Relaxed point defects in CaSrTi2O6 (Pmc21)

Each is one defect in a periodic cell, named by the atoms that it adds and removes. Nearby atoms may have rearranged, and its site needn't be the most stable one. Unless it was free, the lattice is the bulk crystal's, which may come from another functional.

One O vacancy (Ca8O47Sr8Ti16, charge +2), loosely relaxed in r2SCAN:
79
Lattice="-7.7118 5.474 -5.4989 -7.7118 5.474 5.4989 7.7118 5.474 -5.4989" pbc="T T T"
O 0.003 9.87 -8.465
O -3.825 9.383 -8.225
Ti -1.869 9.585 -8.188
Ti 1.864 9.587 -8.189
O -5.587 11.077 -7.005
O -1.851 11.134 -6.992
O -1.649 8.347 -6.763
O 1.658 8.343 -6.766
O 0.003 6.528 -5.588
Ti -5.814 6.83 -5.457
O -3.845 7.073 -5.525
O 3.852 7.073 -5.525
Sr -3.825 9.568 -5.515
Ti -2.038 12.357 -5.465
O -3.824 12.566 -5.501
Ti -1.898 6.806 -5.431
Ti 1.899 6.805 -5.43
Ti -5.869 12.278 -5.428
Ca -7.712 15.039 -5.353
Ca 0.001 9.409 -5.27
Ca -7.713 9.509 -5.333
O -2.093 5.335 -4.273
O 2.101 5.339 -4.268
O -5.616 5.382 -4.256
O 5.624 5.38 -4.258
O -5.576 10.838 -4.261
O -1.889 10.846 -4.332
O -9.377 8.097 -4.034
O -6.042 8.099 -4.036
O -1.667 8.066 -4.004
O 1.674 8.069 -4.006
O -9.393 13.539 -4.013
O -6.026 13.54 -4.016
O -7.71 9.961 -2.913
O 0.004 4.506 -2.814
Ca -7.711 6.824 -2.77
Sr -3.872 6.811 -2.829
Sr 3.875 6.81 -2.827
O -3.853 9.341 -2.762
O 0.003 9.853 -2.767
Sr -3.875 12.33 -2.751
O -3.876 3.907 -2.726
Ti -1.887 4.135 -2.678
Ti 1.88 4.137 -2.678
Ti -9.586 9.593 -2.695
Ti -5.841 9.593 -2.694
Ti -1.89 9.581 -2.679
Ti 1.888 9.581 -2.679
Sr -11.546 12.332 -2.75
Ca -0.001 6.895 -2.568
Ca -7.713 12.347 -2.541
O -2.12 5.606 -1.51
O -5.851 5.657 -1.492
O -5.633 11.049 -1.508
O -9.784 11.053 -1.511
O -2.092 11.073 -1.528
O -1.659 2.866 -1.281
O 1.668 2.863 -1.282
O -9.258 8.309 -1.254
O -6.166 8.305 -1.257
O -1.674 8.335 -1.244
O 1.679 8.333 -1.247
O 0.003 1.028 -0.084
O -0.001 6.446 -0.096
Ti -1.898 1.358 0.042
Sr -3.889 4.094 -0.014
Ti -5.674 6.885 0.033
O -3.888 7.094 -0.001
Sr -11.603 9.628 -0.048
Sr -3.818 9.629 -0.048
Ti -1.845 6.805 0.072
Ca -7.712 9.603 0.205
O -5.819 5.375 1.168
O -2.133 5.362 1.234
O -9.267 8.061 1.452
O -6.147 8.063 1.452
O -3.853 3.868 2.737
Ca -7.712 6.833 2.956
O -5.614 5.597 3.972

One Ti vacancy (Ca8O48Sr8Ti15, charge -4), loosely relaxed in r2SCAN:
79
Lattice="-7.7118 5.474 -5.4989 -7.7118 5.474 5.4989 7.7118 5.474 -5.4989" pbc="T T T"
O -0.026 9.964 -8.355
O -3.853 9.285 -8.225
Ti -1.899 9.615 -8.191
O -2.152 11.094 -7.041
O -1.566 8.39 -6.732
O 1.597 8.372 -6.674
O 0.023 6.399 -5.634
O -3.676 7.103 -5.566
Sr -3.933 9.489 -5.616
Ti -1.893 6.835 -5.453
Ti 1.901 6.823 -5.489
O 3.832 7.154 -5.478
O -3.859 12.647 -5.479
Ti -5.83 12.292 -5.449
Ca 0.018 9.548 -5.292
Ca -7.582 15.141 -5.289
Ca -7.615 9.384 -5.233
O -2.13 5.268 -4.325
O 2.142 5.307 -4.319
O 5.526 5.329 -4.258
O -5.566 10.779 -4.317
O -2.17 10.771 -4.323
O -5.593 5.115 -4.236
O -1.592 8.029 -3.956
O 1.587 8.007 -3.958
O -9.328 8.059 -3.95
O -9.347 13.502 -3.978
O -6.116 13.43 -3.932
O -6.121 8.116 -3.785
Sr -4 6.796 -3.09
O -0.017 4.556 -2.918
Sr 3.858 6.841 -2.878
O -0.033 9.985 -2.886
Sr -3.853 12.295 -2.856
O -7.716 10.027 -2.847
O -3.832 3.788 -2.68
Ti -5.804 4.145 -2.747
Ti -1.891 4.15 -2.694
Ti 1.879 4.144 -2.685
O -3.841 9.263 -2.732
Ti -5.821 9.546 -2.715
Ti -9.581 9.597 -2.705
Ti -1.889 9.586 -2.684
Ti 1.878 9.601 -2.718
Ca -7.684 6.85 -2.606
Ca 0 6.893 -2.526
Ca -7.705 12.365 -2.498
O -5.595 5.662 -1.575
O -2.166 5.677 -1.603
O 2.136 5.699 -1.581
O -9.804 11.096 -1.585
O -5.553 11.14 -1.541
O -2.175 11.082 -1.543
O 1.584 3.073 -1.275
O -1.601 2.943 -1.211
O -9.344 8.385 -1.232
O -1.588 8.402 -1.203
O 1.608 8.375 -1.205
O -6.081 8.431 -1.127
O -7.727 6.449 -0.171
Sr -11.633 9.71 -0.189
O -0.119 0.963 -0.05
Sr -3.859 4.132 -0.118
O -0.006 6.393 -0.131
Sr -3.861 9.583 -0.106
Ti -1.848 1.341 0.051
Ti -9.609 6.828 0.084
Ti -5.83 6.835 0.051
Ti -1.885 6.822 0.059
O -3.865 7.104 0.055
Ca -7.723 9.554 0.228
O -5.642 5.276 1.128
O -2.121 5.317 1.179
O -9.314 8.012 1.536
O -6.093 8.003 1.555
O -3.851 3.826 2.713
Sr -3.9 6.83 2.747
Ca -7.499 6.884 3.209
O -5.628 5.553 3.829

One interstitial O atom (Ca8O49Sr8Ti16, charge -2), loosely relaxed in r2SCAN:
81
Lattice="-7.7118 5.474 -5.4989 -7.7118 5.474 5.4989 7.7118 5.474 -5.4989" pbc="T T T"
O 0.001 9.93 -8.274
O -3.855 9.359 -8.225
Ti -1.893 9.612 -8.172
O -2.09 11.131 -7.029
O -1.665 8.401 -6.724
O 1.668 8.4 -6.725
O -3.805 6.993 -5.581
O 3.808 6.993 -5.582
O 0.002 6.561 -5.54
Ti -1.936 6.829 -5.462
Ti 1.939 6.829 -5.461
Sr -3.906 9.494 -5.524
O -3.858 12.653 -5.537
Ti -6.11 6.817 -5.448
Ca -7.716 9.644 -5.392
Ti -5.796 12.317 -5.439
Ti -1.926 12.303 -5.437
Ca 0 9.479 -5.303
Ca -7.711 14.862 -5.223
O -7.713 7.492 -4.563
O -2.083 5.318 -4.271
O 2.086 5.319 -4.27
O -5.694 5.378 -4.264
O 5.696 5.377 -4.265
O -2.191 10.838 -4.287
O -5.56 10.888 -4.262
O -1.724 8.072 -3.983
O 1.726 8.073 -3.983
O -5.58 8.197 -4.024
O -9.375 13.564 -3.969
O -6.045 13.564 -3.97
O -7.711 9.85 -3.002
O 0.001 9.928 -2.996
O 0.001 4.509 -2.848
Sr -3.838 6.852 -2.843
Sr 3.839 6.854 -2.845
Sr -11.536 12.308 -2.77
Sr -3.888 12.31 -2.77
O -3.853 3.887 -2.727
Ti -5.821 4.138 -2.673
Ti -1.886 4.13 -2.702
Ti 1.883 4.131 -2.701
Ti -9.617 9.537 -2.731
Ti -5.81 9.539 -2.731
Ti -1.901 9.641 -2.667
Ca 0 6.936 -2.58
O -11.595 9.389 -2.585
O -3.827 9.388 -2.589
Ca -7.712 12.254 -2.528
Ca -7.711 6.834 -2.411
O -9.68 11.107 -1.552
O -5.742 11.107 -1.551
O -2.148 11.118 -1.568
O -2.077 5.613 -1.507
O 2.081 5.612 -1.506
O -5.619 5.656 -1.53
O -1.592 2.879 -1.255
O 1.594 2.879 -1.254
O -9.289 8.361 -1.252
O -6.13 8.361 -1.251
O -1.603 8.382 -1.241
O 1.605 8.381 -1.242
O 0.001 6.553 -0.065
Sr -11.614 9.683 -0.057
Sr -3.812 9.684 -0.057
Sr -3.807 4.019 -0.026
O -7.71 6.443 0.022
O -3.85 7.18 -0.039
Ti -1.605 1.342 0.05
Ti -5.79 6.827 0.063
Ti -1.92 6.845 0.06
Ca -7.712 9.631 0.178
O -5.517 5.365 1.214
O -2.15 5.414 1.237
O -2.133 2.725 1.472
O -9.371 8.086 1.499
O -6.049 8.085 1.5
Ca -7.713 6.822 2.74
Ti -5.811 4.167 2.833
O -5.562 5.644 3.932
O -7.712 5.953 4.837

One interstitial O atom (Ca8O49Sr8Ti16, charge -1, atomic moments summing to 0.9 μB), relaxed in r2SCAN:
81
Lattice="-7.7118 5.474 -5.4989 -7.7118 5.474 5.4989 7.7118 5.474 -5.4989" pbc="T T T"
O 0.001 9.94 -8.31
O -3.852 9.359 -8.22
Ti -1.892 9.605 -8.17
O -2.077 11.125 -7.029
O -1.654 8.393 -6.727
O 1.657 8.391 -6.729
O -3.817 7.012 -5.585
O 3.819 7.013 -5.584
O 0.001 6.555 -5.531
Ti -5.951 6.82 -5.459
Ti -1.92 6.834 -5.456
Ti 1.92 6.834 -5.455
Sr -3.889 9.523 -5.519
O -3.857 12.633 -5.541
Ca -7.715 9.625 -5.42
Ti -5.799 12.311 -5.436
Ti -1.924 12.302 -5.436
Ca 0 9.503 -5.284
Ca -7.711 14.856 -5.219
O -7.711 7.351 -4.657
O -2.09 5.343 -4.263
O 2.094 5.344 -4.261
O -5.658 5.382 -4.267
O 5.66 5.38 -4.269
O -2.172 10.846 -4.273
O -5.567 10.887 -4.255
O -1.708 8.09 -3.986
O 1.711 8.092 -3.987
O -5.603 8.193 -4.04
O -9.375 13.567 -3.975
O -6.045 13.569 -3.976
O -7.711 9.807 -3.031
O 0.001 9.971 -2.935
O 0.002 4.493 -2.848
Sr -3.836 6.856 -2.82
Sr 3.835 6.857 -2.82
Sr -3.898 12.307 -2.78
O -3.855 3.886 -2.722
Ti -5.822 4.132 -2.671
Ti -1.895 4.135 -2.704
Ti 1.892 4.135 -2.703
Ti -9.618 9.544 -2.727
Ti -5.808 9.545 -2.727
Ti -1.901 9.632 -2.665
Ca -0.001 6.917 -2.576
O -11.595 9.394 -2.602
O -3.827 9.394 -2.605
Ca -7.712 12.257 -2.539
Ca -7.712 6.821 -2.407
O -5.632 5.649 -1.528
O -2.069 5.609 -1.502
O 2.074 5.607 -1.5
O -9.673 11.098 -1.544
O -5.749 11.096 -1.542
O -2.156 11.117 -1.544
O -1.603 2.873 -1.267
O 1.605 2.873 -1.266
O -9.299 8.355 -1.264
O -6.12 8.354 -1.264
O -1.606 8.381 -1.243
O 1.609 8.38 -1.243
O 0.001 6.544 -0.066
Sr -11.588 9.654 -0.052
Sr -3.838 9.654 -0.054
Ti -1.762 1.345 0.039
Sr -3.824 4.049 -0.019
O -7.71 6.457 0.015
O -3.851 7.159 -0.043
Ti -5.793 6.827 0.064
Ti -1.917 6.838 0.062
Ca -7.712 9.617 0.176
O -5.536 5.374 1.228
O -2.142 5.412 1.242
O -2.109 2.718 1.458
O -9.377 8.101 1.486
O -6.043 8.101 1.486
Sr -3.815 6.832 2.718
Ca -7.712 6.88 2.749
Ti -5.812 4.159 2.835
O -5.554 5.642 3.957
O -7.712 6.04 4.923

One interstitial Sr atom (Ca8O48Sr9Ti16, charge +2), loosely relaxed in r2SCAN:
81
Lattice="-7.7118 5.474 -5.4989 -7.7118 5.474 5.4989 7.7118 5.474 -5.4989" pbc="T T T"
O 0.014 9.887 -8.406
O -3.838 9.33 -8.203
Ti -1.865 9.544 -8.152
Ti 1.886 9.542 -8.156
O -2.022 11.085 -7.054
O -5.669 13.865 -6.764
O 1.647 8.346 -6.745
O -1.615 8.353 -6.739
O -3.852 7.035 -5.633
O 3.882 7.04 -5.632
O 0.015 6.527 -5.452
Ti -1.899 6.805 -5.456
Ti 1.924 6.805 -5.455
Sr -3.929 9.581 -5.511
O -7.698 6.503 -5.445
Ti -5.721 6.679 -5.421
Ti 5.746 6.678 -5.42
Ti -1.888 12.235 -5.421
Ti -5.788 12.337 -5.43
O -3.868 12.325 -5.36
Ca 0.015 9.55 -5.318
Ca -7.702 14.953 -5.346
Sr -7.699 8.789 -4.729
O -6.05 10.747 -4.382
O -5.578 5.23 -4.326
O 5.608 5.223 -4.334
O -2.141 5.32 -4.325
O 2.178 5.331 -4.312
O -1.881 10.738 -4.327
O -1.784 8.05 -4.016
O 1.808 8.057 -4.021
O -9.405 13.491 -3.962
O -5.987 13.497 -3.967
O -9.598 7.884 -3.853
O -5.793 7.892 -3.859
O 0.018 4.46 -3.066
Ca 0.012 7.073 -2.904
O -3.869 9.582 -2.884
Ti -1.946 4.069 -2.785
Ti 1.97 4.067 -2.787
O -3.842 3.858 -2.707
Sr -3.807 6.856 -2.746
Sr 3.831 6.858 -2.749
Ti -1.907 9.592 -2.688
O 0.013 9.584 -2.718
Sr -11.553 12.286 -2.747
Sr -3.848 12.288 -2.745
Ti -9.646 9.544 -2.596
Ti -5.753 9.545 -2.597
Ca -7.696 12.181 -2.617
Ca -7.7 6.694 -2.479
O -7.697 9.548 -2.484
O 2.023 5.644 -1.59
O -1.99 5.651 -1.604
O -9.684 11.119 -1.583
O -5.707 11.112 -1.573
O -1.949 11.144 -1.59
O -5.661 5.605 -1.549
O -2.012 8.399 -1.258
O -1.549 2.982 -1.23
O 1.579 2.976 -1.231
O -5.742 8.348 -1.169
O -9.653 8.356 -1.162
Ca 0.012 4.988 -0.976
O 0.016 7.075 -0.376
O -7.698 6.693 -0.173
Sr -3.759 4.108 -0.013
Sr -11.546 9.469 0.023
Sr -3.86 9.469 0.025
Ti -5.799 6.761 0.073
O -3.813 6.849 0.136
Ti -1.895 6.864 0.073
Ca -7.705 9.5 0.1
O -1.633 5.269 1.107
O -5.8 5.271 1.178
O -9.426 8.012 1.535
O -5.963 8.019 1.53
O -3.814 4.107 2.613
Ti -5.784 4.117 2.809
Ca -7.699 6.913 3.033
O -5.733 5.663 3.914

One interstitial Ca atom (Ca9O48Sr8Ti16, charge +2), loosely relaxed in r2SCAN:
81
Lattice="-7.7118 5.474 -5.4989 -7.7118 5.474 5.4989 7.7118 5.474 -5.4989" pbc="T T T"
O 0.009 9.329 -8.632
Sr -3.764 12.271 -8.281
Ti -1.903 9.528 -8.195
Ti 1.914 9.528 -8.195
O -3.819 9.521 -8.133
O -1.616 11.148 -7.188
O -5.98 8.375 -6.722
O -1.699 8.381 -6.72
O 1.718 8.379 -6.722
O 0.007 6.494 -5.672
O -3.813 12.309 -5.652
Ti -5.764 6.834 -5.531
Ti 5.773 6.836 -5.532
O -3.855 7.053 -5.469
O 3.872 7.052 -5.468
Sr -3.84 9.578 -5.517
O -7.706 12.234 -5.5
Ti -5.791 12.27 -5.455
Ti -1.871 6.836 -5.417
Ti 1.879 6.834 -5.418
Ca 0.006 9.676 -5.385
Ca -7.706 9.473 -5.223
O 5.72 5.247 -4.372
O -5.703 5.252 -4.367
O -5.732 10.71 -4.359
O -1.973 10.749 -4.36
O -2.039 5.296 -4.326
O 2.053 5.297 -4.325
O -9.24 7.909 -3.955
O -6.168 7.911 -3.956
O -1.633 8.029 -4.004
O 1.65 8.029 -4.006
O -9.711 13.452 -4.018
O -5.697 13.456 -4.023
Ca -7.707 5.99 -3.63
O 0.007 4.28 -2.913
O -3.861 9.34 -2.882
Sr -3.941 6.797 -2.781
Sr -3.825 12.385 -2.759
Ti -1.895 4.152 -2.682
Ti 1.902 4.152 -2.683
Ti -1.901 9.579 -2.721
Ti 1.909 9.58 -2.721
Ti -9.675 9.701 -2.692
Ti -5.739 9.701 -2.692
O -7.704 9.853 -2.713
O 0.007 9.86 -2.748
O -3.876 4.046 -2.633
Ca 0.006 6.839 -2.566
Ca -7.709 12.387 -2.602
Ca -7.706 7.677 -1.963
O -6.082 5.672 -1.687
O 1.939 5.65 -1.593
O -1.925 5.653 -1.596
O -2.133 11.071 -1.597
O -9.818 11.163 -1.61
O -5.587 11.159 -1.606
O -1.77 8.343 -1.278
O 1.782 8.338 -1.28
O -1.716 2.903 -1.22
O -9.543 8.488 -1.136
O -5.866 8.484 -1.139
O 0.009 0.974 -0.307
O -3.886 6.833 -0.152
Ca 0.005 9.357 -0.128
Sr -3.862 4.103 -0.017
Ti -1.913 6.796 0.044
Sr -11.595 9.526 -0.027
Sr -3.82 9.527 -0.025
Ti -9.637 6.846 0.113
Ti -5.778 6.847 0.115
O -7.706 6.846 0.152
Ca -7.709 9.673 0.278
O -1.964 5.234 1.137
O -5.726 5.276 1.141
O -9.607 8.034 1.565
O -5.803 8.036 1.563
O -3.835 3.865 2.618
Sr -3.878 6.912 2.743
Ca -7.709 6.867 2.856
O -5.561 5.592 3.905

One interstitial Ti atom (Ca8O48Sr8Ti17, charge +4), loosely relaxed in r2SCAN:
81
Lattice="-7.7118 5.474 -5.4989 -7.7118 5.474 5.4989 7.7118 5.474 -5.4989" pbc="T T T"
O 0.003 10.123 -8.392
Sr -3.792 12.311 -8.265
Ti -1.877 9.593 -8.191
Ti 1.885 9.598 -8.19
O -1.996 11.107 -6.975
O -1.622 8.361 -6.778
O 1.635 8.364 -6.778
O -5.876 13.787 -6.792
O -5.955 8.385 -6.691
O 0.007 6.448 -5.667
Ti -5.621 6.859 -5.674
Ti 5.632 6.859 -5.675
Sr -3.804 9.65 -5.553
Ti -5.816 12.235 -5.456
Ti -1.828 6.868 -5.423
Ti 1.842 6.868 -5.421
O -3.827 7.114 -5.399
O 3.837 7.117 -5.398
Ti -1.948 12.303 -5.382
O -3.872 12.454 -5.408
Ca 0.006 9.665 -5.333
Ca -7.706 9.47 -5.233
O -5.885 5.264 -4.416
O 5.889 5.268 -4.41
O -2.024 5.355 -4.282
O 2.034 5.352 -4.283
O -5.779 10.709 -4.305
Ti -7.709 6.125 -4.181
O -1.992 10.807 -4.243
O -9.023 7.68 -3.997
O -6.391 7.675 -4
O -1.583 8.089 -4.036
O 1.594 8.086 -4.036
O -9.337 13.499 -3.998
O -6.076 13.497 -3.998
O -3.899 9.306 -2.922
Sr -3.918 12.409 -2.857
O -3.928 4.002 -2.806
O 3.937 3.998 -2.807
O 0.005 4.405 -2.807
Sr -3.91 6.838 -2.766
Ti -1.896 4.166 -2.723
Ti 1.905 4.167 -2.721
Ti -1.917 9.561 -2.712
Ti 1.918 9.563 -2.711
O -7.704 9.761 -2.665
O 0.005 9.859 -2.67
Ca 0.004 6.831 -2.61
Ti -9.653 9.688 -2.625
Ti -5.761 9.692 -2.623
Ca -7.707 12.316 -2.592
Ca -7.704 7.419 -1.974
O -13.136 11.075 -1.572
O -5.555 11.128 -1.551
O -2.28 11.076 -1.569
O -5.71 5.637 -1.483
O -2.11 5.603 -1.529
O 2.124 5.6 -1.528
O -9.855 11.124 -1.549
O -1.823 8.315 -1.291
O -1.75 2.914 -1.192
O -9.536 8.412 -1.153
O -5.874 8.414 -1.155
O 0.004 0.808 -0.463
O 0.006 6.63 -0.22
Sr -3.897 4.178 -0.055
Ca 0.006 9.131 -0.064
Ti -1.886 6.76 0.041
Sr -11.592 9.554 -0.01
Sr -3.822 9.553 -0.007
O -7.706 6.699 0.132
Ti -5.754 6.83 0.121
O -3.828 6.978 0.09
Ca -7.708 9.592 0.28
O -1.917 5.234 1.194
O -5.707 5.329 1.25
O -9.488 8.086 1.585
O -5.924 8.081 1.586
O -3.798 3.833 2.576
Sr -3.782 6.931 2.644
Ca -7.709 6.81 2.697

O in place of one Sr atom (Ca8O49Sr7Ti16, charge -2), loosely relaxed in r2SCAN:
80
Lattice="-7.7118 5.474 -5.4989 -7.7118 5.474 5.4989 7.7118 5.474 -5.4989" pbc="T T T"
O 0.041 9.971 -8.352
Ti 1.942 9.444 -8.331
Ti -1.835 9.584 -8.208
O -2.077 11.105 -7.085
O 1.653 8.323 -6.796
O -1.635 8.379 -6.754
O 0.002 6.492 -5.615
O -3.836 7.081 -5.57
Sr -3.833 9.571 -5.592
Ti 1.887 6.82 -5.492
O 3.876 7.055 -5.532
Ti -5.822 12.241 -5.534
O -3.811 12.583 -5.511
Ti -1.92 6.824 -5.383
Ca -7.7 15.049 -5.35
Ti -5.757 6.818 -5.345
Ca -7.697 9.543 -5.325
Ca 0.05 9.574 -5.345
O -5.662 5.246 -4.349
O -2.027 5.279 -4.345
O 2.097 5.335 -4.322
O 5.659 5.34 -4.316
O -5.586 10.804 -4.346
O -2.044 10.784 -4.341
O -9.367 8.076 -4.034
O -6.116 8.111 -4.033
O -1.562 8.088 -4.033
O 1.687 8.083 -4.038
O -9.278 13.545 -4.016
O -6.099 13.482 -4.001
O -3.847 3.753 -2.864
Sr 3.874 6.839 -2.862
O 0.017 9.941 -2.873
O -7.693 9.957 -2.911
Sr -3.794 12.236 -2.873
O 3.873 3.861 -2.794
O 0.003 4.51 -2.817
O -11.529 9.332 -2.759
O -3.834 9.43 -2.769
Ti 1.901 4.078 -2.729
Ti -1.93 4.198 -2.687
Ti -1.919 9.529 -2.722
Ti -9.577 9.62 -2.698
Ti -5.786 9.583 -2.687
Ca -7.767 6.887 -2.619
Ca 0.009 6.901 -2.578
Ca -7.729 12.303 -2.539
O -5.501 6.565 -1.916
O 2.16 5.626 -1.573
O -9.776 11.104 -1.557
O -2.037 11.083 -1.565
O -5.625 11.178 -1.622
O -2.141 5.594 -1.519
O -1.652 2.894 -1.274
O 1.682 2.896 -1.261
O -5.531 5.233 -1.295
O -9.315 8.373 -1.27
O 1.666 8.355 -1.257
O -1.599 8.376 -1.246
O -6.067 8.653 -1.096
O -7.652 6.481 -0.193
O 0.019 6.452 -0.179
O 0.029 1.039 -0.117
Sr -11.548 9.6 -0.102
Sr -3.832 9.608 -0.099
Ti -1.862 1.344 0.006
Sr -3.791 4.063 -0.002
Ti -9.567 6.837 0.048
Ti -1.932 6.836 0.013
Ti -5.771 6.879 -0.039
O -3.818 7.147 0.153
Ca -7.737 9.585 0.257
O -2.065 5.353 1.203
O -5.577 5.392 1.284
O -9.287 8.027 1.484
O -6.094 8.079 1.511
Sr -3.859 6.836 2.701
Ti -5.821 4.179 2.773
Ca -7.673 6.865 2.955
O -5.602 5.604 3.986

O in place of one Sr atom (Ca8O49Sr7Ti16, charge -4), loosely relaxed in r2SCAN:
80
Lattice="-7.7118 5.474 -5.4989 -7.7118 5.474 5.4989 7.7118 5.474 -5.4989" pbc="T T T"
O -0.016 9.952 -8.271
Ti -1.882 9.582 -8.139
O -2.145 11.128 -7.054
O -1.589 8.416 -6.718
O 1.664 8.375 -6.705
O -3.854 7.546 -6.151
Sr -3.857 9.801 -5.606
O -0.015 6.539 -5.548
O 3.854 7.07 -5.488
Ti 1.811 6.835 -5.441
Ti -5.88 12.309 -5.393
O -3.856 12.519 -5.395
Ti -5.435 6.823 -5.273
Ti -2.275 6.822 -5.271
Ca -7.706 9.49 -5.276
Ca -0.007 9.49 -5.274
Ca -7.764 15.091 -5.262
O -5.859 5.088 -4.383
O -1.854 5.088 -4.382
O 2.068 5.312 -4.297
O 5.642 5.311 -4.299
O -3.857 6.356 -4.285
O -5.683 10.758 -4.3
O -2.028 10.757 -4.303
O -6.097 8.083 -3.987
O -1.617 8.083 -3.985
O -9.325 13.502 -3.985
O -9.366 8.052 -3.93
O 1.652 8.053 -3.929
O -6.128 13.427 -3.922
Sr 3.854 6.828 -2.895
O -3.857 3.764 -2.791
O 3.856 3.878 -2.81
O 0.015 4.475 -2.771
O -7.741 9.96 -2.818
O 0.028 9.96 -2.816
Sr -3.859 12.272 -2.752
Ti -5.783 4.211 -2.715
Ti -1.93 4.211 -2.713
O -11.568 9.3 -2.716
Ti -5.788 9.543 -2.698
O -3.857 9.46 -2.732
Ti -1.926 9.543 -2.696
Ti 1.881 4.107 -2.643
Ca -7.691 6.864 -2.573
Ca -0.024 6.863 -2.573
Ti -9.607 9.619 -2.635
Ca -7.768 12.376 -2.415
O 2.144 5.652 -1.554
O -5.58 5.616 -1.545
O -2.13 5.617 -1.545
O -13.25 11.096 -1.48
O -9.886 11.096 -1.48
O -5.663 11.083 -1.532
O -2.054 11.086 -1.534
O -1.668 2.903 -1.206
O 1.591 2.939 -1.219
O -9.352 8.38 -1.181
O -6.102 8.379 -1.215
O -1.609 8.381 -1.214
O 1.642 8.379 -1.18
O -7.695 6.423 -0.171
O -0.017 6.425 -0.17
O 0.013 1.066 -0.051
Sr -3.858 4.089 -0.113
Sr -3.858 9.621 -0.062
Ti -5.789 6.821 0.019
Ti -1.926 6.822 0.021
Sr -11.569 9.512 0.025
Ti -1.812 1.359 0.059
Ti -9.546 6.837 0.107
O -3.856 7.138 0.07
Ca -7.661 9.618 0.236
O -5.59 5.325 1.212
O -2.124 5.325 1.21
O -6.098 8.028 1.513
O -9.294 7.952 1.577
Sr -3.856 6.819 2.587
Ti -5.819 4.144 2.863
Ca -7.659 6.902 3.085

O in place of one Sr atom (Ca8O49Sr7Ti16, charge -1, atomic moments summing to 0.8 μB), loosely relaxed in r2SCAN:
80
Lattice="-7.7118 5.474 -5.4989 -7.7118 5.474 5.4989 7.7118 5.474 -5.4989" pbc="T T T"
Ti 1.902 9.385 -8.371
O 0.067 9.98 -8.308
Ti -1.858 9.583 -8.209
O -2.087 11.091 -7.08
O -1.66 8.364 -6.764
O 1.673 8.406 -6.755
O 0.001 6.528 -5.608
O -3.843 7.069 -5.573
Sr -3.822 9.568 -5.574
Ti 1.881 6.822 -5.474
O 3.872 7.032 -5.525
Ti -5.815 12.228 -5.534
O -3.808 12.566 -5.506
Ti -1.935 6.818 -5.379
Ca -7.728 15.061 -5.372
Ti -5.76 6.819 -5.341
Ca -7.706 9.535 -5.335
Ca 0.014 9.549 -5.315
O -5.594 10.793 -4.356
O -5.668 5.237 -4.348
O -2.016 5.283 -4.328
O 2.071 5.318 -4.333
O 5.679 5.342 -4.303
O -2.011 10.79 -4.338
O -9.39 8.087 -4.037
O -6.12 8.113 -4.033
O -1.585 8.093 -4.035
O 1.699 8.069 -4.018
O -6.128 13.44 -4.007
O -9.257 13.555 -4.02
O -3.848 3.732 -2.875
Sr 3.882 6.845 -2.852
O 0.016 9.913 -2.854
O -7.705 9.957 -2.928
Sr -3.776 12.226 -2.877
O 3.873 3.864 -2.81
O 0.003 4.506 -2.795
O -11.544 9.349 -2.759
O -3.843 9.444 -2.765
Ti 1.886 4.111 -2.694
Ti -1.953 4.195 -2.677
Ca -7.779 6.896 -2.657
Ti -1.93 9.515 -2.718
Ti -9.58 9.615 -2.7
Ti -5.806 9.598 -2.69
Ca -0.01 6.899 -2.583
Ca -7.759 12.293 -2.526
O -5.279 6.623 -1.95
O 2.162 5.633 -1.586
O -5.646 11.194 -1.629
O -5.308 5.373 -1.499
O -2.173 5.578 -1.5
O -9.768 11.084 -1.533
O -2.028 11.07 -1.55
O -1.661 2.878 -1.279
O 1.696 2.907 -1.257
O -9.32 8.355 -1.287
O -1.613 8.362 -1.25
O 1.677 8.364 -1.244
O -6.116 8.628 -1.116
O -7.6 6.436 -0.293
O 0.01 6.441 -0.2
O 0.028 1.055 -0.096
Sr -11.535 9.587 -0.093
Sr -3.831 9.628 -0.097
Ti -1.872 1.346 0.004
Sr -3.81 4.042 0.026
Ti -9.543 6.826 0.032
Ti -1.922 6.834 0.027
Ti -5.769 6.931 0.089
O -3.835 7.174 0.184
Ca -7.756 9.608 0.25
O -5.606 5.375 1.217
O -2.085 5.371 1.218
O -9.255 8.021 1.457
O -6.127 8.054 1.527
Sr -3.838 6.835 2.732
Ti -5.829 4.159 2.801
Ca -7.7 6.848 2.989
O -5.623 5.62 3.963
